Relaxed structures: Fm-3m Al(111) on I4/mmm MoSi2(101)

12 cells of Al(111) on 6 of MoSi2(101), with [01-1] along [10-1]; the film is strained by +0.1% and −1.5% in the plane and +0.8% along its normal. The learned potential PET-MAD placed the film on the substrate, for up to three pairs of terminations. DFT then relaxed up to 6 Å on each side of the interface, with the rest of the substrate held and the rest of the film rigid, and the same atoms of each slab alone.

The interface (Al72Mo24Si48), relaxed in r2SCAN+rVV10:
144
Lattice="0 8.4462 0 -9.5937 0 0 0 0 38.4" pbc="T T F"
Si -7.994 3.076 7.158
Si -4.796 3.076 7.158
Si -1.599 3.076 7.158
Si -6.395 7.3 7.158
Si -3.197 7.3 7.158
Si 0 7.3 7.158
Mo -7.993 0.642 8.055
Mo -4.795 0.642 8.055
Mo -1.597 0.642 8.055
Mo -9.592 4.865 8.055
Mo -6.394 4.865 8.055
Mo -3.196 4.865 8.055
Si -9.592 2.41 8.961
Si -6.394 2.41 8.961
Si -3.196 2.41 8.961
Si -7.993 6.633 8.961
Si -4.795 6.633 8.961
Si -1.597 6.633 8.961
Si -6.396 0.005 9.934
Si -3.198 0.005 9.934
Si 0 0.005 9.934
Si -7.994 4.228 9.934
Si -4.796 4.228 9.934
Si -1.599 4.228 9.934
Mo -7.995 1.795 10.955
Mo -4.797 1.795 10.955
Mo -1.599 1.795 10.955
Mo -6.396 6.018 10.955
Mo -3.198 6.018 10.955
Mo 0 6.018 10.955
Si -6.396 3.598 11.926
Si -3.198 3.598 11.926
Si 0 3.598 11.926
Si -7.995 7.821 11.926
Si -4.797 7.821 11.926
Si -1.599 7.821 11.926
Si -6.396 1.193 12.9
Si -3.197 1.191 12.9
Si -0.001 1.194 12.899
Si -7.994 5.416 12.897
Si -4.797 5.414 12.9
Si -1.598 5.416 12.901
Mo -7.995 2.992 13.887
Mo -4.799 2.988 13.879
Mo -1.597 2.99 13.883
Mo -6.398 7.212 13.88
Mo -3.195 7.21 13.88
Mo -0.001 7.217 13.889
Si -8.006 0.567 14.889
Si -4.798 0.56 14.891
Si -1.59 0.562 14.898
Si -9.584 4.788 14.889
Si -6.404 4.784 14.894
Si -3.195 4.783 14.894
Si -6.382 2.386 15.844
Si -3.201 2.369 15.823
Si -0.007 2.392 15.849
Si -7.995 6.615 15.839
Si -4.791 6.592 15.818
Si -1.608 6.612 15.853
Mo -7.991 4.178 16.818
Mo -4.777 4.165 16.807
Mo -1.595 4.169 16.813
Mo -6.402 8.383 16.801
Mo -3.215 8.391 16.805
Mo -0.001 8.41 16.83
Si -7.978 1.74 17.638
Si -9.582 5.961 17.645
Si -4.794 1.694 17.665
Si -1.62 1.722 17.684
Si -6.386 5.941 17.667
Si -3.213 5.924 17.664
Al -3.03 3.527 19.034
Al -4.961 7.74 19.015
Al -7.447 0.184 19.541
Al -0.519 4.363 19.503
Al -5.188 4.921 19.638
Al -2.812 0.709 19.68
Al -7.611 3.163 19.683
Al -0.378 7.411 19.653
Al -0.219 1.626 19.781
Al -7.789 5.836 19.778
Al -5.21 2.05 20.03
Al -2.811 6.338 20.02
Al -6.036 0.368 22.024
Al -1.237 3.242 22.01
Al -1.197 0.425 22.073
Al -8.38 1.787 22.097
Al -3.598 1.859 22.147
Al -8.422 4.598 22.103
Al -3.624 4.644 22.054
Al -6.019 6.049 22.057
Al -1.182 6.037 22.115
Al -8.403 7.428 22.061
Al -6.038 3.258 22.187
Al -3.656 7.523 22.175
Al -9.19 0.42 24.43
Al -4.393 0.42 24.43
Al -6.792 1.828 24.43
Al -1.995 1.828 24.43
Al -9.19 3.236 24.43
Al -4.393 3.236 24.43
Al -6.792 4.644 24.43
Al -1.995 4.644 24.43
Al -9.19 6.051 24.43
Al -4.393 6.051 24.43
Al -6.792 7.459 24.43
Al -1.995 7.459 24.43
Al -7.591 0.42 26.744
Al -2.795 0.42 26.744
Al -5.193 1.828 26.744
Al -0.396 1.828 26.744
Al -7.591 3.236 26.744
Al -2.795 3.236 26.744
Al -5.193 4.644 26.744
Al -0.396 4.644 26.744
Al -7.591 6.051 26.744
Al -2.795 6.051 26.744
Al -5.193 7.459 26.744
Al -0.396 7.459 26.744
Al -5.976 0.416 29.052
Al -1.179 0.416 29.052
Al -8.374 1.824 29.052
Al -3.578 1.824 29.052
Al -5.976 3.232 29.052
Al -1.179 3.232 29.052
Al -8.374 4.639 29.052
Al -3.578 4.639 29.052
Al -5.976 6.047 29.052
Al -1.179 6.047 29.052
Al -8.374 7.455 29.052
Al -3.578 7.455 29.052
Al -9.165 0.41 31.381
Al -4.368 0.41 31.381
Al -6.767 1.817 31.381
Al -1.97 1.817 31.381
Al -9.165 3.225 31.381
Al -4.368 3.225 31.381
Al -6.767 4.633 31.381
Al -1.97 4.633 31.381
Al -9.165 6.041 31.381
Al -4.368 6.041 31.381
Al -6.767 7.448 31.381
Al -1.97 7.448 31.381

The strained slab of Fm-3m Al(111) alone (Al72), relaxed in r2SCAN+rVV10:
72
Lattice="0 8.4462 0 -9.5937 0 0 0 0 25.6" pbc="T T F"
Al -7.62 0.408 6.959
Al -2.823 0.408 6.959
Al -5.222 1.816 6.959
Al -0.425 1.816 6.959
Al -7.62 3.224 6.959
Al -2.823 3.224 6.959
Al -5.222 4.631 6.959
Al -0.425 4.631 6.959
Al -7.62 6.039 6.959
Al -2.823 6.039 6.959
Al -5.222 7.447 6.959
Al -0.425 7.447 6.959
Al -6.025 0.409 9.331
Al -1.228 0.409 9.331
Al -8.423 1.817 9.331
Al -3.627 1.817 9.331
Al -6.025 3.224 9.331
Al -1.228 3.224 9.331
Al -8.423 4.632 9.331
Al -3.627 4.632 9.331
Al -6.025 6.04 9.331
Al -1.228 6.04 9.331
Al -8.423 7.447 9.331
Al -3.627 7.447 9.331
Al -9.2 0.409 11.643
Al -4.403 0.409 11.643
Al -6.802 1.816 11.643
Al -2.005 1.816 11.643
Al -9.2 3.224 11.643
Al -4.403 3.224 11.643
Al -6.802 4.632 11.643
Al -2.005 4.632 11.643
Al -9.2 6.04 11.643
Al -4.403 6.04 11.643
Al -6.802 7.447 11.643
Al -2.005 7.447 11.643
Al -7.601 0.409 13.957
Al -2.804 0.409 13.957
Al -5.203 1.816 13.957
Al -0.406 1.816 13.957
Al -7.601 3.224 13.957
Al -2.804 3.224 13.957
Al -5.203 4.632 13.957
Al -0.406 4.632 13.957
Al -7.601 6.04 13.957
Al -2.804 6.04 13.957
Al -5.203 7.447 13.957
Al -0.406 7.447 13.957
Al -5.986 0.404 16.265
Al -1.189 0.404 16.265
Al -8.384 1.812 16.265
Al -3.587 1.812 16.265
Al -5.986 3.22 16.265
Al -1.189 3.22 16.265
Al -8.384 4.627 16.265
Al -3.587 4.627 16.265
Al -5.986 6.035 16.265
Al -1.189 6.035 16.265
Al -8.384 7.443 16.265
Al -3.587 7.443 16.265
Al -9.175 0.398 18.593
Al -4.378 0.398 18.593
Al -6.777 1.806 18.593
Al -1.98 1.806 18.593
Al -9.175 3.213 18.593
Al -4.378 3.213 18.593
Al -6.777 4.621 18.593
Al -1.98 4.621 18.593
Al -9.175 6.029 18.593
Al -4.378 6.029 18.593
Al -6.777 7.436 18.593
Al -1.98 7.436 18.593
